Relaxed structures from a DFT study of interstitial H in amorphous Ga-Zn oxide (Ga:Zn = 5:1)

They can include metastable forms and reference structures, such as a clean host or a free molecule. Learned potentials proposed many of the starting structures, and made any amorphous part.

A periodic cell (Ga60HO102Zn12, charge +1), relaxed in HSE06:
175
Lattice="12.7802 0 0 0 12.7802 0 0 0 12.7802" pbc="T T T"
O 9.97 12.511 0.091
O 0.74 2.66 0.236
Ga 9.21 10.763 0.246
O 3.141 1.48 0.43
Ga 0.509 8.028 0.415
Ga 5.012 8.62 0.366
O 0.29 9.87 0.371
O 10.942 4.497 0.573
O 5.799 12.756 0.563
Zn 8.407 7.265 0.657
Ga 1.214 11.352 0.697
Ga 11.801 2.846 0.85
O 6.804 4.111 0.818
O 2.663 4.881 0.854
O 9.424 9.059 0.944
Ga 4.008 12.704 0.863
O 8.467 1.592 1.168
O 4.58 7.034 1.156
Ga 5.75 5.56 1.317
O 1.999 7.76 1.408
Zn 2.302 3.084 1.469
O 11.998 7.294 1.537
O 8.241 11.657 1.769
Ga 9.671 0.282 2.003
O 11.24 1.443 1.952
Ga 7.587 2.985 1.997
Ga 3.137 6.218 2.022
O 5.303 9.498 1.981
Ga 6.747 0.087 2.133
Ga 11.39 5.531 2.209
O 7.115 6.6 2.159
Ga 10.483 8.219 2.159
O 1.151 12.404 2.181
O 9.686 6.507 2.25
O 12.383 3.902 2.451
O 10.91 11.657 2.526
O 3.912 12.224 2.609
O 6.314 1.843 2.73
O 4.581 5.108 2.726
Ga 12.293 0.077 2.837
O 8.726 3.992 3.034
Ga 1.7 8.329 3.133
Ga 4.226 10.485 3.115
Zn 6.205 8.093 3.205
O 2.159 2.423 3.358
Ga 8.311 5.8 3.435
O 2.547 9.884 3.511
Zn 7.921 10.678 3.53
Zn 2.462 0.378 3.575
O 2.278 6.618 3.635
O 9.114 0.966 3.709
O 6.586 12.058 3.79
Zn 9.87 2.701 3.897
Ga 0.235 2.941 3.878
O 10.528 8.926 3.855
O 7.78 8.878 3.998
O 11.587 6.011 4.087
O 12.618 1.202 4.245
O 0.335 8.796 4.198
Ga 10.815 10.77 4.169
Ga 5.664 1.931 4.455
Ga 5.066 5.327 4.502
O 5.034 7.266 4.552
O 4.656 3.425 4.706
O 12.369 11.495 4.72
O 6.887 5.154 4.762
O 4.887 10.22 4.84
Ga 11.894 7.67 4.912
O 4.529 0.579 5.016
Ga 2.826 3.294 4.976
O 1.08 4.133 5.039
Zn 1.259 10.436 5.044
O 9.259 11.207 4.986
O 11.198 3.377 5.059
O 8.938 6.619 5.08
Ga 8.589 0.265 5.358
Ga 2.066 6.372 5.432
Ga 8.98 8.496 5.367
O 1.886 12.455 5.381
O 7.151 1.873 5.549
Ga 5.617 11.857 5.469
Ga 12.196 4.977 5.59
Ga 4.452 8.575 5.701
Ga 0.05 0.186 5.868
O 3.426 5.186 5.919
O 0.346 6.568 6.027
O 2.675 8.022 6.094
Ga 7.898 5.664 6.242
O 10.763 8.281 6.279
O 2.789 2.201 6.442
O 7.25 12.107 6.406
Ga 3.232 0.369 6.497
O 9.883 1.02 6.483
O 12.75 1.843 6.82
Ga 11.038 2.638 6.813
O 8.062 9.142 6.931
Ga 7.092 2.89 7.033
O 1.01 10.091 7.044
O 8.462 4.166 7.127
O 4.569 12.002 7.135
O 11.644 4.445 7.325
O 5.006 8.842 7.347
O 11.878 12.206 7.37
Ga 7.946 10.879 7.548
O 5.635 3.978 7.581
O 7.106 6.627 7.607
Ga 1.753 8.533 7.611
Ga 3.846 4.568 7.652
Ga 1.438 2.19 7.865
Ga 11.264 8.062 8.039
Ga 6.602 8.429 8.015
O 2.101 0.426 8.08
Ga 10.387 0.262 8.206
Ga 12.558 10.779 8.232
O 2.348 3.808 8.371
O 0.264 7.717 8.443
O 7.604 2.14 8.611
O 10.409 2.224 8.563
Ga 6.232 5.427 8.719
O 9.232 11.595 8.653
O 4.465 5.889 8.832
Ga 5.113 11.535 8.804
O 10.44 6.666 8.888
O 11.172 9.688 8.896
O 6.618 10.431 8.859
Ga 11.592 5.237 8.979
Zn 8.87 3.625 9.113
O 2.589 8.191 9.199
O 0.438 2.569 9.639
Ga 2.094 12.222 9.605
O 3.529 11.024 9.69
O 5.904 7.97 9.806
O 8.504 8.742 9.815
O 0.695 11.047 9.825
O 0.405 5.418 9.906
O 5.515 0.106 9.997
O 11.247 0.353 9.978
Ga 6.74 1.452 10.005
Ga 1.557 4.002 10.043
O 7.449 5.012 9.99
Ga 4.086 7.449 9.991
Ga 9.623 10.27 9.992
Ga 11.45 2.265 10.128
Zn 8.909 6.873 10.095
Ga 1.22 7.123 10.062
O 10.608 4.196 10.194
O 2.495 0.793 10.765
Ga 6.917 9.336 10.752
O 2.783 6.325 10.877
O 5.756 2.694 10.96
O 7.974 0.672 11.108
Zn 12.59 9.798 11.101
Zn 4.019 1.954 11.178
O 2.884 3.571 11.188
O 0.256 7.929 11.391
Ga 3.815 10.391 11.37
O 10.834 10.603 11.399
O 8.196 10.633 11.477
Ga 6.74 4.116 11.641
Ga 11.359 12.424 11.648
O 8.53 3.371 11.686
O 3.806 8.607 11.715
O 5.63 10.401 11.695
Zn 6.697 12.074 11.711
Ga 9.866 4.662 11.901
O 9.087 6.299 11.906
H 6.44 7.218 11.903
O 10.926 2.055 11.957
Ga 3.509 5.098 12.004
O 5.346 5.375 12.069
Ga 1.489 1.245 12.207
Ga 9.071 1.608 12.193
O 0.308 12.577 12.333
O 6.728 8.024 12.368
O 2.985 11.348 12.77

A periodic cell (Ga60HO102Zn12, charge +1), relaxed in r2SCAN:
175
Lattice="12.7802 0 0 0 12.7802 0 0 0 12.7802" pbc="T T T"
O 0.711 2.729 0.133
O 3.002 11.428 0.057
O 9.978 12.491 0.071
Ga 9.282 10.721 0.25
O 0.29 9.875 0.372
O 3.049 1.501 0.55
Ga 0.514 8.032 0.457
Ga 5.101 8.57 0.458
O 10.899 4.476 0.588
Zn 8.266 7.338 0.583
O 5.799 12.732 0.588
Ga 1.216 11.358 0.712
Ga 11.79 2.835 0.828
O 6.891 4.132 0.802
O 2.559 4.919 0.82
Ga 4.01 0.012 0.936
O 9.466 9.037 0.94
O 8.493 1.592 1.138
O 4.538 6.986 1.105
Ga 5.756 5.546 1.284
O 2.022 7.802 1.438
Zn 2.226 3.121 1.464
O 12.005 7.262 1.551
O 8.252 11.646 1.762
O 11.282 1.398 1.901
Ga 9.695 0.272 1.972
Ga 7.616 2.979 1.985
Ga 3.113 6.215 2.021
O 5.285 9.494 2.058
Ga 6.762 0.062 2.155
Ga 11.368 5.501 2.222
O 7.079 6.601 2.176
Ga 10.465 8.168 2.165
O 1.161 12.368 2.224
O 9.671 6.471 2.256
O 12.392 3.883 2.437
O 10.92 11.619 2.52
O 6.334 1.83 2.703
O 4.552 5.078 2.687
O 3.944 12.255 2.676
Ga 12.291 0.056 2.829
O 8.724 3.98 3.06
Zn 6.211 8.093 3.242
Ga 1.718 8.338 3.175
Ga 4.229 10.501 3.168
O 2.115 2.402 3.346
Ga 8.296 5.8 3.431
Zn 7.936 10.653 3.511
Zn 2.449 0.376 3.576
O 2.263 6.603 3.648
O 2.549 9.908 3.581
O 9.149 0.939 3.682
O 6.617 12.049 3.817
Ga 0.163 2.923 3.897
O 10.533 8.888 3.868
Zn 9.79 2.694 3.987
O 7.8 8.863 3.991
O 11.592 5.991 4.099
O 0.337 8.803 4.223
Ga 10.838 10.733 4.169
O 12.548 1.182 4.254
Ga 5.715 1.922 4.44
Ga 5.055 5.309 4.468
O 5.012 7.25 4.545
O 4.676 3.393 4.642
O 12.389 11.466 4.749
O 6.874 5.137 4.76
Ga 2.823 3.299 4.875
Ga 11.899 7.657 4.912
O 4.926 10.194 4.875
O 9.276 11.175 4.994
O 4.582 0.6 5.064
O 11.172 3.384 5.074
O 1.053 4.086 5.051
O 8.93 6.609 5.096
Zn 1.276 10.438 5.079
Ga 8.608 0.234 5.328
Ga 8.99 8.484 5.377
O 1.901 12.558 5.407
O 7.257 1.883 5.468
Ga 2.081 6.35 5.456
Ga 5.628 11.841 5.503
Ga 12.201 4.977 5.613
Ga 4.468 8.548 5.729
O 3.423 5.107 5.839
Ga 0.037 0.184 5.869
O 0.356 6.559 6.045
O 2.674 8.007 6.109
Ga 7.862 5.675 6.252
O 10.779 8.265 6.295
O 7.266 12.142 6.408
Ga 3.284 0.421 6.519
O 9.892 1.016 6.468
O 2.978 2.36 6.514
O 12.768 1.863 6.791
Ga 11.035 2.644 6.826
O 8.055 9.111 6.929
Ga 7.207 2.828 6.998
O 8.492 4.186 7.136
O 1.03 10.107 7.066
O 4.52 11.934 7.119
Ga 3.798 4.062 7.41
O 11.678 4.438 7.359
O 4.951 8.766 7.404
O 11.887 12.224 7.388
O 5.67 3.817 7.508
Ga 7.951 10.871 7.515
O 6.978 6.601 7.601
Ga 1.782 8.545 7.631
Ga 1.367 2.182 7.927
O 2.126 0.475 8.078
Ga 11.272 8.032 8.052
Ga 6.582 8.467 8.078
Ga 10.364 0.257 8.209
Ga 12.534 10.77 8.235
O 2.258 3.764 8.409
O 0.294 7.694 8.457
O 7.712 2.092 8.586
O 10.418 2.221 8.562
Ga 6.152 5.31 8.644
O 4.308 5.568 8.638
O 9.239 11.571 8.641
O 6.6 10.464 8.755
Ga 5.101 11.548 8.818
O 10.431 6.661 8.928
O 11.168 9.661 8.902
Ga 11.599 5.242 9.012
Zn 8.871 3.638 9.149
O 2.59 8.258 9.259
H 3.762 5.62 9.459
Ga 2.074 12.219 9.585
O 5.29 0.371 9.735
O 0.403 2.499 9.693
O 3.497 11.026 9.697
O 8.439 8.716 9.804
O 0.66 11.068 9.831
Ga 6.736 1.453 9.939
O 7.399 5.029 9.94
O 5.86 7.981 9.856
O 11.202 0.336 9.988
O 0.427 5.404 9.972
Ga 9.604 10.242 9.994
Ga 1.504 3.927 10.108
Zn 8.794 6.821 10.069
Ga 1.257 7.101 10.052
Ga 11.409 2.249 10.155
O 10.617 4.194 10.212
Ga 4.08 7.817 10.245
O 2.491 0.772 10.776
Zn 4.063 1.882 10.819
O 2.98 6.315 10.766
O 5.771 2.731 10.874
Ga 6.947 9.252 10.932
O 7.931 0.658 11.081
Zn 12.623 9.765 11.101
O 2.921 3.531 11.155
O 0.348 7.911 11.416
Ga 3.865 10.578 11.438
O 5.674 10.632 11.365
O 10.864 10.558 11.396
O 8.26 10.627 11.484
O 8.525 3.358 11.592
Ga 6.742 4.125 11.622
Ga 11.384 12.382 11.641
Zn 6.836 12.063 11.833
Ga 9.837 4.678 11.913
O 9.034 6.298 11.899
O 3.819 8.788 11.852
O 10.898 2.049 11.964
Ga 3.517 5.046 12.026
O 5.324 5.288 12.105
Ga 1.51 1.263 12.226
Ga 9.058 1.603 12.157
O 0.317 12.589 12.354
O 6.775 8.313 12.539

A periodic cell (Ga60HO102Zn12, charge +1), relaxed in HSE06:
175
Lattice="12.7802 0 0 0 12.7802 0 0 0 12.7802" pbc="T T T"
O 3.002 11.434 0.044
O 0.709 2.71 0.147
O 9.989 12.48 0.08
Ga 9.279 10.726 0.263
O 0.307 9.869 0.359
O 3.054 1.489 0.539
Ga 0.505 8.027 0.454
Ga 5.101 8.562 0.466
O 10.91 4.483 0.578
Zn 8.267 7.352 0.574
O 5.794 12.721 0.606
Ga 1.218 11.356 0.7
Ga 11.789 2.84 0.827
O 6.873 4.122 0.808
O 2.571 4.914 0.82
Ga 4.007 0.003 0.944
O 9.473 9.044 0.95
O 8.506 1.601 1.139
O 4.528 6.978 1.091
Ga 5.751 5.543 1.285
O 2.001 7.785 1.444
Zn 2.238 3.111 1.453
O 11.992 7.263 1.544
O 8.255 11.657 1.767
O 11.28 1.398 1.892
Ga 9.692 0.279 1.977
Ga 7.607 2.973 1.981
Ga 3.11 6.213 2.017
O 5.266 9.479 2.067
Ga 6.756 0.05 2.168
Ga 11.366 5.504 2.219
O 7.078 6.601 2.169
Ga 10.46 8.163 2.173
O 1.147 12.357 2.214
O 9.671 6.469 2.265
O 12.368 3.877 2.442
O 10.919 11.632 2.535
O 6.348 1.815 2.716
O 4.553 5.091 2.687
O 3.921 12.24 2.675
Ga 12.286 0.067 2.813
O 8.7 3.98 3.062
Ga 1.721 8.33 3.177
Ga 4.227 10.496 3.18
O 2.111 2.403 3.342
Zn 6.216 8.092 3.253
Ga 8.288 5.798 3.428
Zn 7.948 10.661 3.529
Zn 2.429 0.37 3.572
O 2.55 9.892 3.589
O 9.142 0.943 3.689
O 2.277 6.604 3.651
O 6.582 12.01 3.802
Ga 0.161 2.917 3.89
O 10.538 8.893 3.866
Zn 9.768 2.708 4.001
O 7.807 8.865 4.001
O 11.588 5.985 4.099
O 12.557 1.174 4.244
O 0.337 8.783 4.22
Ga 10.847 10.733 4.17
Ga 5.715 1.928 4.447
Ga 5.048 5.311 4.464
O 4.667 3.394 4.621
O 5.013 7.249 4.554
O 6.862 5.148 4.759
O 12.39 11.456 4.766
Ga 2.819 3.292 4.871
Ga 11.899 7.645 4.912
O 4.91 10.194 4.888
O 1.049 4.075 5.041
O 9.29 11.184 4.99
O 4.59 0.601 5.063
O 11.171 3.373 5.079
O 8.914 6.605 5.095
Zn 1.267 10.422 5.08
Ga 8.627 0.234 5.338
Ga 8.987 8.472 5.383
O 1.903 12.562 5.409
O 7.246 1.883 5.484
Ga 2.082 6.349 5.455
Ga 5.626 11.841 5.502
Ga 12.204 4.965 5.606
Ga 4.461 8.546 5.73
O 3.416 5.1 5.836
Ga 0.044 0.18 5.864
O 0.357 6.544 6.035
O 2.675 7.996 6.119
Ga 7.844 5.677 6.25
O 10.778 8.246 6.291
O 7.277 12.128 6.387
Ga 3.288 0.425 6.513
O 9.898 1.015 6.477
O 2.985 2.361 6.505
O 12.777 1.858 6.786
Ga 11.051 2.637 6.83
O 8.056 9.11 6.933
Ga 7.199 2.828 7.009
O 8.468 4.195 7.138
O 1.035 10.1 7.071
O 4.53 11.953 7.121
Ga 3.796 4.06 7.403
O 11.677 4.437 7.354
O 4.949 8.754 7.399
O 11.9 12.231 7.395
O 5.662 3.815 7.507
Ga 7.952 10.87 7.513
O 6.974 6.601 7.606
Ga 1.792 8.546 7.637
Ga 1.368 2.173 7.926
Ga 11.289 8.034 8.044
O 2.134 0.478 8.075
Ga 6.574 8.47 8.075
Ga 10.375 0.255 8.211
Ga 12.542 10.772 8.231
O 2.269 3.741 8.407
O 0.306 7.693 8.451
O 7.703 2.103 8.597
O 10.423 2.218 8.559
Ga 6.152 5.305 8.641
O 4.31 5.551 8.641
O 9.244 11.569 8.635
O 6.594 10.472 8.736
Ga 5.104 11.564 8.819
O 10.454 6.666 8.925
O 11.174 9.662 8.884
Ga 11.606 5.236 9.007
Zn 8.86 3.651 9.144
O 2.593 8.261 9.265
H 3.763 5.63 9.453
Ga 2.078 12.225 9.582
O 5.295 0.385 9.728
O 0.392 2.513 9.681
O 3.504 11.043 9.702
O 8.445 8.736 9.816
O 0.671 11.069 9.821
O 7.381 5.014 9.942
O 5.858 8.001 9.855
O 11.196 0.341 9.995
Ga 6.736 1.459 9.951
O 0.437 5.404 9.954
Ga 9.611 10.251 9.992
Ga 1.506 3.925 10.094
Zn 8.84 6.854 10.078
Ga 1.261 7.102 10.051
Ga 11.405 2.249 10.151
O 10.612 4.2 10.205
Ga 4.082 7.83 10.25
O 2.475 0.786 10.766
Zn 4.055 1.892 10.824
O 2.991 6.323 10.759
O 5.772 2.722 10.895
Ga 6.946 9.266 10.933
O 7.93 0.673 11.096
Zn 12.632 9.766 11.097
O 2.912 3.546 11.154
O 5.683 10.652 11.342
O 0.354 7.905 11.414
Ga 3.88 10.588 11.436
O 10.872 10.561 11.378
O 8.266 10.632 11.498
O 8.524 3.373 11.61
Ga 6.736 4.124 11.624
Ga 11.38 12.379 11.641
Ga 9.842 4.682 11.909
O 9.046 6.304 11.896
O 3.838 8.805 11.853
Zn 6.848 12.069 11.853
O 10.891 2.059 11.958
Ga 3.516 5.056 12.022
O 5.321 5.28 12.113
Ga 1.508 1.254 12.229
Ga 9.057 1.621 12.161
O 0.316 12.584 12.347
O 6.771 8.33 12.539

A periodic cell (Ga60HO102Zn12, charge +1), relaxed in r2SCAN:
175
Lattice="12.7802 0 0 0 12.7802 0 0 0 12.7802" pbc="T T T"
O 9.967 12.518 0.072
O 0.734 2.656 0.209
H 3.903 7.302 0.17
Ga 9.235 10.755 0.22
Ga 5.338 8.875 0.336
O 3.13 1.459 0.433
Ga 0.456 7.999 0.428
O 0.277 9.846 0.388
O 5.803 12.757 0.535
O 10.896 4.456 0.595
Zn 8.377 7.28 0.591
Ga 1.213 11.329 0.698
Ga 11.798 2.826 0.845
O 6.915 4.178 0.78
Ga 4.01 12.685 0.849
O 2.628 4.817 0.876
O 9.476 9.078 0.928
O 4.434 7.139 0.987
O 8.468 1.599 1.145
Ga 5.762 5.598 1.21
O 1.952 7.685 1.417
Zn 2.262 3.018 1.494
O 11.967 7.259 1.556
O 8.237 11.664 1.75
O 11.255 1.414 1.933
Ga 9.676 0.279 1.987
Ga 7.605 3.005 1.975
Ga 6.75 0.109 2.112
Ga 3.062 6.155 2.051
O 5.362 9.511 2.065
Ga 11.342 5.503 2.218
O 9.632 6.503 2.236
O 7.036 6.636 2.152
Ga 10.454 8.206 2.164
O 1.168 12.384 2.186
O 12.386 3.891 2.447
O 10.907 11.64 2.519
O 3.93 12.227 2.607
O 6.299 1.877 2.689
O 4.617 5.25 2.664
Ga 12.3 0.053 2.824
O 8.711 4.008 3.052
Ga 1.699 8.316 3.136
Ga 4.234 10.495 3.142
Zn 6.232 8.112 3.267
O 2.135 2.392 3.368
Ga 8.263 5.821 3.423
O 2.557 9.87 3.508
Zn 7.923 10.687 3.497
Zn 2.474 0.368 3.574
O 9.103 0.977 3.685
O 2.27 6.601 3.671
O 6.605 12.089 3.785
Zn 9.819 2.714 3.937
Ga 0.193 2.921 3.891
O 10.537 8.906 3.868
O 7.813 8.895 3.988
O 11.565 6.002 4.089
O 12.59 1.174 4.247
O 0.349 8.786 4.218
Ga 10.819 10.755 4.167
Ga 5.655 1.975 4.422
Ga 5.049 5.367 4.49
O 4.615 3.469 4.608
O 5.014 7.299 4.566
O 12.384 11.458 4.721
O 6.864 5.17 4.767
Ga 11.882 7.669 4.909
O 4.891 10.246 4.87
O 4.531 0.612 5.001
Ga 2.801 3.299 4.973
O 11.192 3.371 5.048
O 1.062 4.119 5.041
O 9.258 11.206 4.98
O 8.926 6.632 5.074
Zn 1.278 10.414 5.066
Ga 8.594 0.265 5.33
Ga 8.991 8.509 5.38
O 1.896 12.441 5.372
O 7.151 1.93 5.506
Ga 2.054 6.389 5.479
Ga 5.631 11.895 5.462
Ga 12.185 4.976 5.592
Ga 4.449 8.6 5.736
Ga 0.047 0.163 5.861
O 3.422 5.197 5.934
O 0.323 6.566 6.047
O 2.667 8.041 6.122
Ga 7.889 5.689 6.252
O 10.772 8.29 6.293
O 2.801 2.205 6.443
O 7.258 12.163 6.401
Ga 3.236 0.37 6.49
O 9.892 1.018 6.455
O 12.749 1.83 6.805
Ga 11.033 2.626 6.808
O 8.058 9.16 6.916
Ga 7.089 2.915 7.015
O 8.468 4.186 7.135
O 1.051 10.109 7.073
O 4.578 12.018 7.13
O 11.655 4.421 7.326
O 4.977 8.844 7.394
O 11.873 12.187 7.359
Ga 7.95 10.903 7.519
O 5.636 4.011 7.566
O 7.097 6.665 7.612
Ga 3.841 4.573 7.668
Ga 1.793 8.555 7.674
Ga 1.435 2.175 7.853
Ga 11.281 8.051 8.05
O 2.1 0.408 8.073
Ga 6.604 8.49 8.063
Ga 10.386 0.253 8.194
Ga 12.557 10.771 8.239
O 2.325 3.814 8.356
O 0.288 7.723 8.471
O 7.598 2.13 8.582
O 10.391 2.208 8.556
O 9.237 11.598 8.639
Ga 6.227 5.468 8.725
O 6.634 10.449 8.813
Ga 5.121 11.511 8.794
O 4.445 5.868 8.897
O 10.438 6.649 8.873
O 11.176 9.678 8.91
Ga 11.593 5.228 8.975
Zn 8.864 3.604 9.129
O 2.615 8.17 9.267
O 0.437 2.523 9.624
Ga 2.101 12.181 9.589
O 3.539 10.973 9.681
O 5.926 7.97 9.827
O 8.524 8.71 9.794
O 0.698 11.018 9.838
O 0.407 5.402 9.919
O 5.487 0.099 10.007
O 11.264 0.332 9.959
Ga 6.742 1.434 9.982
Ga 1.53 3.964 10.028
O 7.445 5.027 9.994
Ga 9.612 10.266 9.98
Ga 11.444 2.249 10.118
Zn 8.886 6.828 10.078
Ga 1.232 7.099 10.093
Ga 4.124 7.427 10.076
O 10.631 4.17 10.186
O 2.515 0.734 10.765
O 5.758 2.683 10.941
Ga 7.015 9.165 10.902
O 2.779 6.312 10.981
O 7.981 0.643 11.073
Zn 4.055 1.86 11.118
Zn 12.572 9.771 11.1
O 2.853 3.464 11.156
O 0.231 7.904 11.4
Ga 3.799 10.344 11.37
O 8.206 10.635 11.447
O 10.833 10.597 11.4
O 8.54 3.334 11.601
Ga 6.748 4.111 11.619
Ga 11.371 12.419 11.639
Zn 6.713 12.048 11.688
O 3.897 8.566 11.775
O 5.624 10.39 11.761
O 10.937 2.031 11.947
Ga 9.867 4.64 11.888
O 9.156 6.296 11.887
Ga 3.452 4.958 12
O 5.266 5.274 12.119
Ga 1.494 1.237 12.185
Ga 9.076 1.581 12.166
O 0.316 12.562 12.335
O 6.894 8.167 12.494
O 2.987 11.306 12.777

A periodic cell (Ga60HO102Zn12, charge +1), relaxed in HSE06:
175
Lattice="12.7802 0 0 0 12.7802 0 0 0 12.7802" pbc="T T T"
O 9.974 12.509 0.078
O 0.73 2.639 0.216
H 3.9 7.317 0.162
Ga 9.226 10.761 0.229
Ga 5.339 8.874 0.336
O 3.129 1.45 0.428
Ga 0.448 7.995 0.425
O 0.291 9.84 0.374
O 10.906 4.461 0.585
Zn 8.381 7.287 0.585
O 5.797 12.748 0.551
Ga 1.213 11.325 0.687
Ga 11.796 2.829 0.842
O 6.894 4.165 0.785
O 2.631 4.819 0.88
O 9.483 9.087 0.934
Ga 4.007 12.679 0.856
O 4.422 7.139 0.977
O 8.484 1.607 1.151
Ga 5.756 5.594 1.211
O 1.933 7.677 1.424
Zn 2.259 3.017 1.487
O 11.956 7.257 1.548
O 8.242 11.675 1.755
O 11.26 1.407 1.915
Ga 9.676 0.285 1.993
Ga 7.597 2.998 1.971
Ga 3.059 6.162 2.046
Ga 6.745 0.099 2.122
O 7.035 6.629 2.147
O 5.345 9.5 2.066
Ga 11.34 5.504 2.213
O 9.631 6.5 2.241
Ga 10.45 8.2 2.167
O 1.155 12.368 2.177
O 12.367 3.884 2.449
O 10.907 11.651 2.534
O 3.908 12.212 2.606
O 6.312 1.864 2.701
O 4.613 5.266 2.662
Ga 12.296 0.063 2.804
O 8.684 4.008 3.057
Ga 1.702 8.313 3.139
Ga 4.234 10.491 3.151
Zn 6.234 8.109 3.268
O 2.123 2.386 3.361
Ga 8.254 5.822 3.422
O 2.563 9.856 3.521
Zn 7.931 10.687 3.506
Zn 2.454 0.359 3.569
O 9.1 0.978 3.695
O 2.282 6.605 3.672
O 6.578 12.054 3.768
Ga 0.18 2.911 3.885
O 10.542 8.905 3.863
Zn 9.773 2.732 3.977
O 7.818 8.892 3.992
O 11.561 5.994 4.088
O 12.591 1.162 4.237
O 0.348 8.77 4.215
Ga 10.832 10.748 4.166
Ga 5.651 1.985 4.428
Ga 5.038 5.372 4.486
O 4.598 3.474 4.586
O 5.013 7.301 4.57
O 12.385 11.443 4.745
O 6.849 5.183 4.768
Ga 11.883 7.656 4.905
O 4.884 10.248 4.878
O 4.54 0.614 5.001
Ga 2.791 3.288 4.963
O 1.055 4.104 5.028
O 9.274 11.204 4.972
O 11.188 3.359 5.054
O 8.909 6.626 5.074
Zn 1.274 10.403 5.07
Ga 8.624 0.247 5.337
Ga 8.988 8.497 5.382
O 1.898 12.443 5.375
O 7.134 1.942 5.52
Ga 2.06 6.397 5.478
Ga 5.633 11.899 5.458
Ga 12.19 4.966 5.584
Ga 4.448 8.601 5.735
Ga 0.052 0.157 5.856
O 3.415 5.199 5.937
O 0.327 6.552 6.033
O 2.67 8.039 6.131
Ga 7.868 5.693 6.253
O 10.772 8.27 6.285
O 2.802 2.201 6.431
O 7.274 12.15 6.378
Ga 3.243 0.37 6.483
O 9.902 1.012 6.461
O 12.763 1.824 6.796
Ga 11.055 2.619 6.813
O 8.061 9.156 6.915
Ga 7.076 2.919 7.027
O 8.444 4.196 7.138
O 1.057 10.106 7.081
O 4.593 12.034 7.13
O 11.659 4.419 7.32
O 4.979 8.836 7.388
O 11.89 12.198 7.371
Ga 7.953 10.899 7.513
O 5.627 4.018 7.572
O 7.091 6.666 7.619
Ga 3.841 4.587 7.669
Ga 1.804 8.559 7.68
Ga 1.446 2.169 7.844
Ga 11.301 8.053 8.037
O 2.12 0.414 8.074
Ga 6.6 8.491 8.062
Ga 10.395 0.251 8.196
Ga 12.566 10.775 8.239
O 2.344 3.796 8.358
O 0.303 7.72 8.462
O 7.584 2.141 8.593
O 10.396 2.205 8.55
O 9.245 11.592 8.629
Ga 6.227 5.467 8.73
O 6.634 10.45 8.793
Ga 5.128 11.518 8.791
O 4.449 5.877 8.898
O 10.467 6.654 8.869
O 11.185 9.678 8.892
Ga 11.601 5.221 8.969
Zn 8.853 3.615 9.123
O 2.618 8.175 9.271
O 0.426 2.532 9.607
Ga 2.111 12.19 9.589
O 3.551 10.99 9.69
O 5.925 7.99 9.829
O 8.531 8.728 9.805
O 0.71 11.025 9.831
O 0.419 5.4 9.901
O 5.514 0.086 10.007
O 11.254 0.339 9.966
Ga 6.742 1.438 9.994
Ga 1.528 3.956 10.015
O 7.424 5.005 10.003
Ga 9.619 10.274 9.974
Ga 11.44 2.25 10.114
Zn 8.948 6.868 10.092
Ga 1.238 7.099 10.091
Ga 4.128 7.437 10.073
O 10.626 4.175 10.178
O 2.502 0.75 10.761
Ga 7.018 9.171 10.909
O 5.753 2.672 10.956
O 2.786 6.328 10.981
O 7.981 0.659 11.088
Zn 4.034 1.889 11.146
Zn 12.58 9.771 11.095
O 2.838 3.487 11.163
O 0.237 7.899 11.397
Ga 3.811 10.35 11.372
O 10.839 10.6 11.38
O 8.209 10.641 11.454
O 8.538 3.346 11.623
Ga 6.738 4.106 11.623
Ga 11.366 12.415 11.637
Zn 6.711 12.055 11.689
O 3.907 8.577 11.778
O 5.629 10.388 11.769
O 10.93 2.043 11.941
Ga 9.87 4.638 11.884
O 9.17 6.298 11.885
Ga 3.443 4.976 12.004
O 5.258 5.265 12.132
Ga 1.489 1.224 12.191
Ga 9.078 1.595 12.173
O 0.312 12.555 12.33
O 6.896 8.175 12.495
O 2.985 11.315 12.767
